Relaxed structures from a DFT study of Pt on Mo's site at the 1/2⟨111⟩ edge dislocation in Mo (Im-3m)

They can include metastable forms and reference structures, such as a clean host or a free molecule. Learned potentials proposed many of the starting structures, and made any amorphous part.

The defect in the dipole's cell (Mo608Pt), relaxed in PBEsol with the first 428 atoms held:
609
Lattice="39.4671 0 0 0.48 30.9928 -2.5555 0 0 7.6665" pbc="T T T"
Mo 0.737 15.525 -1.279
Mo 19.166 15.548 -1.276
Mo 3.352 15.666 -1.283
Mo 16.553 15.688 -1.271
Mo 5.978 15.79 -1.285
Mo 13.926 15.808 -1.269
Mo 8.623 15.868 -1.281
Mo 11.278 15.875 -1.274
Mo 3.249 20.169 -1.292
Mo 16.651 20.191 -1.264
Mo 5.921 20.255 -1.288
Mo 8.605 20.305 -1.281
Mo 11.294 20.31 -1.274
Mo 13.979 20.27 -1.267
Mo 19.516 24.539 -1.283
Mo 39.84 24.508 -1.276
Mo 3.116 24.606 -1.279
Mo 16.776 24.633 -1.279
Mo 5.853 24.684 -1.278
Mo 8.585 24.732 -1.278
Mo 11.314 24.739 -1.277
Mo 14.043 24.704 -1.277
Mo 22.545 28.731 -1.287
Mo 36.798 28.696 -1.271
Mo 39.632 28.833 -1.274
Mo 19.711 28.874 -1.284
Mo 2.982 28.958 -1.275
Mo 16.897 29.002 -1.282
Mo 5.782 29.067 -1.276
Mo 8.563 29.141 -1.276
Mo 14.105 29.103 -1.283
Mo 11.332 29.156 -1.281
Mo 7.921 9.15 -0.061
Mo 0.536 0.027 -0.001
Mo 17.433 0.123 -0.001
Mo 3.369 0.162 -0.002
Mo 6.193 0.287 -0.003
Mo 14.602 0.259 -0.001
Mo 8.998 0.365 -0.001
Mo 11.792 0.355 -0.001
Mo 26 4.092 0.002
Mo 28.751 4.053 -0.001
Mo 31.499 4.063 -0.003
Mo 34.255 4.121 -0.004
Mo 23.237 4.174 0.003
Mo 37.024 4.211 -0.005
Mo 0.342 4.321 -0.009
Mo 20.457 4.281 0.006
Mo 3.151 4.448 -0.015
Mo 17.654 4.41 0.012
Mo 6.005 4.602 -0.018
Mo 14.806 4.567 0.015
Mo 11.882 4.737 0
Mo 8.942 4.756 -0.001
Mo 26.061 8.509 -0.007
Mo 28.769 8.474 -0.003
Mo 31.477 8.481 0.001
Mo 34.185 8.527 0.005
Mo 23.36 8.578 -0.009
Mo 36.887 8.604 0.007
Mo 20.668 8.673 -0.008
Mo 39.581 8.703 0.005
Mo 2.783 8.817 0
Mo 17.996 8.785 -0.003
Mo 15.368 8.926 0.015
Mo 5.402 8.957 -0.021
Mo 10.372 9.237 0.008
Mo 20.845 13.179 -0.012
Mo 39.395 13.207 0.009
Mo 2.541 13.349 0.006
Mo 18.233 13.32 -0.008
Mo 5.145 13.5 0.004
Mo 15.631 13.474 -0.004
Mo 7.76 13.626 0.002
Mo 13.021 13.609 -0.001
Mo 10.391 13.67 0
Mo 2.426 17.883 -0.013
Mo 18.353 17.864 0.012
Mo 5.066 17.995 -0.012
Mo 15.719 17.981 0.014
Mo 7.724 18.072 -0.007
Mo 10.396 18.096 0.002
Mo 13.065 18.064 0.01
Mo 2.286 22.367 -0.008
Mo 15.813 22.448 0.007
Mo 18.508 22.36 0.006
Mo 4.986 22.452 -0.007
Mo 7.693 22.509 -0.004
Mo 10.401 22.529 0.001
Mo 13.109 22.507 0.004
Mo 21.483 26.634 -0.013
Mo 38.8 26.642 0.008
Mo 2.124 26.756 0.004
Mo 18.688 26.756 -0.007
Mo 4.898 26.854 0.002
Mo 7.657 26.924 0.001
Mo 10.407 26.95 0
Mo 13.156 26.926 -0.003
Mo 15.914 26.857 -0.004
Mo 30.145 30.628 -0.002
Mo 27.348 30.669 -0.003
Mo 32.944 30.681 0
Mo 24.531 30.783 -0.001
Mo 35.763 30.797 -0.001
Mo 21.696 30.924 -0.001
Mo 38.594 30.931 -0.001
Mo 12.836 9.119 0.058
Mo 4.847 6.682 1.25
Mo 7.726 6.818 1.226
Mo 30.587 1.847 1.276
Mo 25.041 1.926 1.281
Mo 27.819 1.855 1.279
Mo 33.362 1.905 1.274
Mo 22.242 2.038 1.281
Mo 36.157 2.006 1.274
Mo 38.969 2.127 1.272
Mo 19.421 2.17 1.283
Mo 2.33 2.26 1.269
Mo 16.58 2.319 1.285
Mo 5.179 2.408 1.269
Mo 8.033 2.543 1.271
Mo 13.721 2.477 1.281
Mo 10.875 2.571 1.279
Mo 25.12 6.316 1.276
Mo 27.85 6.268 1.276
Mo 30.578 6.262 1.276
Mo 33.309 6.298 1.277
Mo 22.385 6.396 1.278
Mo 36.044 6.367 1.277
Mo 19.643 6.496 1.283
Mo 38.785 6.46 1.275
Mo 2.066 6.567 1.267
Mo 16.886 6.612 1.296
Mo 14.068 6.742 1.31
Mo 11.056 6.852 1.3
Mo 22.534 10.842 1.262
Mo 38.594 10.906 1.29
Mo 1.764 11.03 1.288
Mo 19.887 10.957 1.265
Mo 17.268 11.093 1.27
Mo 4.369 11.178 1.281
Mo 14.681 11.264 1.281
Mo 6.945 11.353 1.271
Mo 12.107 11.42 1.286
Mo 9.524 11.462 1.274
Mo 1.608 15.573 1.275
Mo 17.425 15.642 1.284
Mo 4.225 15.71 1.271
Mo 6.857 15.822 1.271
Mo 14.804 15.772 1.287
Mo 9.509 15.879 1.276
Mo 12.163 15.86 1.284
Mo 1.477 20.097 1.264
Mo 4.138 20.201 1.263
Mo 14.872 20.248 1.29
Mo 17.538 20.157 1.291
Mo 6.814 20.276 1.27
Mo 9.502 20.311 1.276
Mo 12.19 20.302 1.284
Mo 1.288 24.542 1.279
Mo 4.029 24.635 1.277
Mo 17.689 24.604 1.276
Mo 6.765 24.704 1.276
Mo 9.495 24.739 1.278
Mo 12.223 24.732 1.278
Mo 14.953 24.684 1.278
Mo 23.495 28.68 1.269
Mo 37.745 28.743 1.284
Mo 20.653 28.828 1.27
Mo 1.106 28.876 1.282
Mo 3.917 28.997 1.28
Mo 17.833 28.961 1.272
Mo 6.712 29.097 1.28
Mo 12.255 29.145 1.275
Mo 15.033 29.074 1.272
Mo 9.486 29.154 1.278
Mo 37.95 4.246 2.55
Mo 1.275 4.361 2.545
Mo 4.096 4.495 2.539
Mo 6.971 4.659 2.537
Mo 26.964 8.493 2.55
Mo 21.564 8.639 2.547
Mo 24.26 8.552 2.547
Mo 6.254 9.014 2.521
Mo 8.748 9.203 2.507
Mo 19.102 13.271 2.546
Mo 3.303 17.923 2.542
Mo 5.95 18.025 2.544
Mo 3.185 22.398 2.547
Mo 5.887 22.475 2.549
Mo 19.617 26.718 2.547
Mo 1.48 0.072 2.554
Mo 18.378 0.075 2.554
Mo 4.312 0.206 2.554
Mo 15.544 0.216 2.554
Mo 7.13 0.321 2.553
Mo 12.727 0.331 2.556
Mo 9.93 0.373 2.554
Mo 24.16 4.143 2.558
Mo 26.917 4.074 2.557
Mo 29.666 4.051 2.554
Mo 32.417 4.078 2.552
Mo 35.176 4.148 2.552
Mo 21.386 4.243 2.561
Mo 18.592 4.365 2.566
Mo 15.761 4.51 2.57
Mo 12.871 4.684 2.567
Mo 9.923 4.78 2.555
Mo 29.671 8.472 2.554
Mo 32.38 8.492 2.558
Mo 35.087 8.55 2.561
Mo 37.787 8.635 2.562
Mo 1.008 8.739 2.56
Mo 18.882 8.746 2.551
Mo 3.665 8.86 2.552
Mo 16.235 8.876 2.562
Mo 13.665 9.045 2.599
Mo 11.18 9.222 2.593
Mo 0.801 13.253 2.564
Mo 3.409 13.399 2.561
Mo 16.498 13.422 2.551
Mo 6.015 13.547 2.559
Mo 13.892 13.569 2.553
Mo 8.635 13.652 2.557
Mo 11.269 13.661 2.556
Mo 16.6 17.945 2.569
Mo 13.952 18.041 2.567
Mo 8.614 18.086 2.55
Mo 11.287 18.092 2.56
Mo 16.712 22.421 2.562
Mo 8.596 22.52 2.553
Mo 11.304 22.526 2.557
Mo 14.012 22.491 2.56
Mo 39.732 26.682 2.562
Mo 3.05 26.791 2.558
Mo 16.837 26.826 2.55
Mo 5.819 26.882 2.557
Mo 8.574 26.938 2.556
Mo 11.323 26.948 2.554
Mo 14.074 26.907 2.552
Mo 28.282 30.645 2.554
Mo 31.076 30.636 2.555
Mo 25.472 30.74 2.554
Mo 33.881 30.716 2.556
Mo 36.706 30.841 2.555
Mo 22.642 30.876 2.555
Mo 39.539 30.976 2.555
Mo 28.742 1.844 3.833
Mo 25.969 1.896 3.836
Mo 31.511 1.86 3.83
Mo 34.292 1.935 3.829
Mo 23.177 1.997 3.836
Mo 37.092 2.045 3.829
Mo 20.364 2.124 3.837
Mo 0.443 2.17 3.827
Mo 3.277 2.308 3.824
Mo 17.53 2.267 3.84
Mo 14.674 2.425 3.839
Mo 6.132 2.458 3.825
Mo 8.98 2.568 3.826
Mo 11.822 2.555 3.837
Mo 26.031 6.296 3.831
Mo 28.759 6.262 3.831
Mo 31.488 6.269 3.831
Mo 34.22 6.318 3.832
Mo 23.297 6.366 3.832
Mo 36.957 6.397 3.832
Mo 0.233 6.494 3.828
Mo 20.558 6.461 3.835
Mo 2.987 6.605 3.816
Mo 17.809 6.572 3.845
Mo 5.788 6.724 3.801
Mo 8.73 6.847 3.791
Mo 36.823 10.834 3.845
Mo 20.767 10.916 3.819
Mo 39.476 10.945 3.845
Mo 18.138 11.045 3.824
Mo 2.636 11.076 3.842
Mo 5.231 11.236 3.833
Mo 15.54 11.203 3.832
Mo 7.805 11.399 3.826
Mo 12.967 11.376 3.841
Mo 10.387 11.468 3.835
Mo 2.48 15.62 3.828
Mo 18.296 15.595 3.837
Mo 15.679 15.732 3.841
Mo 5.101 15.752 3.825
Mo 7.739 15.848 3.828
Mo 13.045 15.837 3.841
Mo 10.394 15.881 3.835
Mo 2.362 20.134 3.819
Mo 18.423 20.121 3.846
Mo 5.028 20.23 3.821
Mo 15.762 20.221 3.846
Mo 7.709 20.293 3.827
Mo 10.398 20.313 3.834
Mo 13.085 20.288 3.841
Mo 2.202 24.575 3.833
Mo 18.602 24.572 3.83
Mo 4.942 24.661 3.832
Mo 7.675 24.72 3.832
Mo 10.405 24.741 3.833
Mo 13.133 24.72 3.833
Mo 15.864 24.66 3.832
Mo 35.848 28.646 3.84
Mo 21.598 28.781 3.825
Mo 38.689 28.789 3.839
Mo 2.045 28.918 3.836
Mo 18.771 28.919 3.827
Mo 4.851 29.034 3.835
Mo 15.964 29.04 3.828
Mo 7.638 29.122 3.835
Mo 13.179 29.128 3.829
Mo 10.409 29.159 3.832
Mo 15.018 6.695 3.86
Mo 12.106 6.833 3.881
Mo 19.324 0.027 5.11
Mo 2.425 0.117 5.11
Mo 5.254 0.248 5.109
Mo 16.488 0.17 5.109
Mo 8.065 0.348 5.109
Mo 13.663 0.298 5.111
Mo 10.86 0.369 5.109
Mo 25.081 4.116 5.113
Mo 27.834 4.061 5.111
Mo 30.582 4.054 5.108
Mo 33.335 4.097 5.107
Mo 22.313 4.207 5.115
Mo 36.099 4.179 5.106
Mo 19.526 4.322 5.119
Mo 38.878 4.283 5.103
Mo 2.211 4.403 5.099
Mo 5.047 4.546 5.093
Mo 16.71 4.458 5.126
Mo 13.843 4.626 5.127
Mo 7.948 4.712 5.099
Mo 10.895 4.772 5.108
Mo 25.16 8.528 5.103
Mo 27.866 8.482 5.106
Mo 30.574 8.474 5.11
Mo 33.283 8.508 5.114
Mo 22.462 8.607 5.102
Mo 35.988 8.576 5.117
Mo 19.774 8.708 5.104
Mo 38.685 8.668 5.117
Mo 1.898 8.776 5.114
Mo 17.114 8.829 5.112
Mo 4.54 8.907 5.101
Mo 14.512 8.981 5.139
Mo 7.095 9.082 5.061
Mo 9.574 9.234 5.087
Mo 19.972 13.224 5.099
Mo 38.521 13.163 5.121
Mo 1.672 13.3 5.119
Mo 4.277 13.45 5.115
Mo 17.365 13.37 5.104
Mo 14.762 13.523 5.107
Mo 6.886 13.59 5.114
Mo 12.146 13.64 5.111
Mo 9.513 13.667 5.112
Mo 1.55 17.84 5.099
Mo 17.478 17.906 5.124
Mo 4.184 17.96 5.098
Mo 14.837 18.013 5.123
Mo 6.836 18.051 5.101
Mo 9.504 18.094 5.109
Mo 12.177 18.081 5.118
Mo 1.388 22.334 5.103
Mo 4.085 22.426 5.103
Mo 17.611 22.392 5.118
Mo 6.79 22.494 5.105
Mo 9.499 22.527 5.11
Mo 12.207 22.519 5.113
Mo 14.913 22.471 5.117
Mo 1.196 26.72 5.116
Mo 20.548 26.677 5.101
Mo 3.974 26.824 5.113
Mo 17.761 26.792 5.105
Mo 6.739 26.905 5.112
Mo 9.491 26.947 5.111
Mo 12.239 26.94 5.108
Mo 14.993 26.884 5.107
Mo 29.214 30.631 5.111
Mo 26.411 30.701 5.109
Mo 32.009 30.654 5.112
Mo 23.587 30.829 5.11
Mo 34.821 30.755 5.111
Mo 37.65 30.886 5.111
Mo 20.75 30.972 5.11
Mo 12.011 9.179 5.168
Mo 6.746 6.771 6.35
Mo 29.665 1.842 6.388
Mo 26.895 1.872 6.391
Mo 32.435 1.88 6.385
Mo 24.11 1.959 6.391
Mo 35.223 1.969 6.385
Mo 21.304 2.08 6.392
Mo 38.03 2.085 6.383
Mo 1.385 2.214 6.382
Mo 18.477 2.218 6.394
Mo 4.227 2.357 6.38
Mo 15.628 2.372 6.396
Mo 7.084 2.505 6.384
Mo 12.77 2.521 6.391
Mo 9.927 2.575 6.386
Mo 24.209 6.34 6.387
Mo 26.94 6.28 6.386
Mo 29.668 6.26 6.387
Mo 32.398 6.281 6.387
Mo 35.132 6.341 6.387
Mo 21.472 6.427 6.389
Mo 37.871 6.428 6.387
Mo 1.149 6.53 6.381
Mo 18.727 6.533 6.397
Mo 3.913 6.644 6.367
Mo 15.956 6.653 6.412
Mo 13.098 6.794 6.433
Mo 9.837 6.851 6.375
Mo 21.649 10.878 6.373
Mo 37.71 10.868 6.401
Mo 0.888 10.987 6.401
Mo 19.011 11 6.377
Mo 3.505 11.125 6.396
Mo 16.403 11.146 6.383
Mo 6.089 11.297 6.385
Mo 13.826 11.325 6.396
Mo 8.665 11.438 6.381
Mo 11.248 11.452 6.396
Pt 29.688 19.484 -1.284
Mo 27.037 19.637 -1.31
Mo 24.514 19.799 -1.288
Mo 34.863 19.768 -1.268
Mo 37.44 19.928 -1.285
Mo 21.932 19.955 -1.273
Mo 0.596 20.057 -1.29
Mo 19.305 20.082 -1.267
Mo 27.971 24.158 -1.333
Mo 25.059 24.304 -1.311
Mo 22.265 24.427 -1.294
Mo 37.086 24.399 -1.261
Mo 28.251 28.446 -1.283
Mo 31.096 28.433 -1.274
Mo 33.943 28.543 -1.273
Mo 25.4 28.574 -1.285
Mo 32.339 19.608 -1.249
Mo 31.335 24.14 -1.233
Mo 34.281 24.276 -1.245
Mo 26.404 21.951 -0.058
Mo 28.786 12.911 -0.007
Mo 31.459 12.914 0.004
Mo 26.118 12.958 -0.014
Mo 34.122 12.977 0.01
Mo 23.473 13.056 -0.014
Mo 36.768 13.08 0.011
Mo 28.786 17.291 0.029
Mo 26.18 17.433 -0.007
Mo 31.414 17.387 -0.022
Mo 34.058 17.452 0.003
Mo 23.576 17.578 -0.002
Mo 36.664 17.602 -0.002
Mo 20.969 17.727 0.006
Mo 39.272 17.749 -0.008
Mo 31.314 21.749 0.035
Mo 28.869 21.823 -0.032
Mo 33.814 21.999 0.049
Mo 23.837 22.124 -0.016
Mo 36.408 22.144 0.007
Mo 21.189 22.255 0.001
Mo 39.065 22.264 -0.004
Mo 30.152 26.224 -0.003
Mo 27.202 26.317 -0.017
Mo 33.1 26.34 0.016
Mo 24.312 26.489 -0.016
Mo 35.976 26.507 0.015
Mo 27.992 19.583 1.187
Mo 26.007 24.253 1.24
Mo 27.881 10.698 1.271
Mo 30.57 10.689 1.277
Mo 33.258 10.726 1.285
Mo 25.2 10.753 1.264
Mo 35.934 10.802 1.29
Mo 27.902 15.122 1.282
Mo 30.565 15.124 1.279
Mo 25.271 15.231 1.266
Mo 33.207 15.192 1.276
Mo 35.847 15.29 1.287
Mo 22.646 15.356 1.269
Mo 38.463 15.429 1.281
Mo 20.036 15.499 1.276
Mo 30.566 19.545 1.327
Mo 33.125 19.644 1.308
Mo 25.396 19.735 1.269
Mo 35.702 19.825 1.278
Mo 22.803 19.905 1.278
Mo 20.185 20.042 1.287
Mo 38.311 19.973 1.27
Mo 29.014 24.174 1.27
Mo 32.333 24.168 1.323
Mo 35.226 24.323 1.309
Mo 23.188 24.389 1.255
Mo 38.007 24.437 1.288
Mo 20.43 24.503 1.27
Mo 29.199 28.431 1.274
Mo 26.352 28.524 1.271
Mo 32.042 28.458 1.282
Mo 34.895 28.593 1.284
Mo 27.006 12.936 2.545
Mo 24.354 13.022 2.542
Mo 21.719 13.135 2.542
Mo 0.676 17.795 2.545
Mo 29.703 21.771 2.54
Mo 27.24 21.879 2.489
Mo 24.705 22.075 2.529
Mo 0.491 22.3 2.549
Mo 25.272 26.43 2.539
Mo 22.42 26.589 2.54
Mo 29.676 12.9 2.553
Mo 32.349 12.929 2.561
Mo 35.005 13.009 2.564
Mo 37.646 13.119 2.567
Mo 29.682 17.33 2.555
Mo 27.056 17.398 2.553
Mo 32.31 17.38 2.555
Mo 24.443 17.525 2.552
Mo 34.927 17.5 2.556
Mo 21.84 17.679 2.559
Mo 37.531 17.653 2.55
Mo 19.228 17.819 2.565
Mo 32.151 21.843 2.62
Mo 34.671 22.045 2.583
Mo 22.078 22.214 2.552
Mo 37.289 22.187 2.557
Mo 19.405 22.327 2.56
Mo 31.133 26.248 2.552
Mo 28.185 26.273 2.555
Mo 34.063 26.395 2.571
Mo 36.923 26.556 2.569
Mo 26.092 10.731 3.821
Mo 28.778 10.691 3.829
Mo 31.468 10.696 3.835
Mo 34.152 10.747 3.842
Mo 23.421 10.809 3.818
Mo 28.793 15.128 3.827
Mo 31.457 15.113 3.825
Mo 26.155 15.207 3.831
Mo 34.093 15.214 3.841
Mo 23.519 15.31 3.821
Mo 36.721 15.336 3.839
Mo 20.907 15.451 3.829
Mo 39.334 15.477 3.834
Mo 28.808 19.563 3.778
Mo 26.252 19.674 3.799
Mo 33.981 19.702 3.84
Mo 23.672 19.855 3.83
Mo 36.569 19.877 3.831
Mo 21.059 19.999 3.839
Mo 39.185 20.016 3.822
Mo 26.988 24.198 3.791
Mo 30.211 24.17 3.826
Mo 24.117 24.349 3.802
Mo 21.346 24.466 3.822
Mo 38.925 24.474 3.839
Mo 30.149 28.428 3.834
Mo 27.303 28.479 3.829
Mo 32.99 28.497 3.838
Mo 24.447 28.626 3.824
Mo 31.382 19.564 3.919
Mo 33.321 24.222 3.875
Mo 36.159 24.362 3.856
Mo 27.895 12.919 5.102
Mo 30.567 12.909 5.112
Mo 33.237 12.948 5.12
Mo 25.235 12.989 5.097
Mo 35.888 13.042 5.121
Mo 22.595 13.095 5.097
Mo 30.579 17.283 5.08
Mo 27.953 17.403 5.13
Mo 33.188 17.411 5.114
Mo 25.312 17.476 5.105
Mo 22.708 17.628 5.111
Mo 35.795 17.552 5.111
Mo 38.403 17.701 5.104
Mo 20.1 17.774 5.118
Mo 28.074 21.785 5.059
Mo 30.527 21.813 5.125
Mo 25.565 22.031 5.066
Mo 35.535 22.095 5.127
Mo 22.959 22.171 5.103
Mo 38.177 22.228 5.108
Mo 20.299 22.291 5.113
Mo 29.177 26.234 5.115
Mo 32.123 26.285 5.122
Mo 26.23 26.373 5.093
Mo 23.365 26.541 5.094
Mo 35.026 26.455 5.126
Mo 37.864 26.6 5.122
Mo 32.986 21.911 5.173
Mo 26.987 10.713 6.379
Mo 29.674 10.688 6.386
Mo 32.363 10.709 6.393
Mo 24.31 10.779 6.373
Mo 35.044 10.772 6.4
Mo 29.679 15.116 6.385
Mo 27.028 15.165 6.377
Mo 32.332 15.153 6.396
Mo 34.972 15.25 6.396
Mo 24.393 15.269 6.378
Mo 21.776 15.404 6.382
Mo 37.592 15.383 6.394
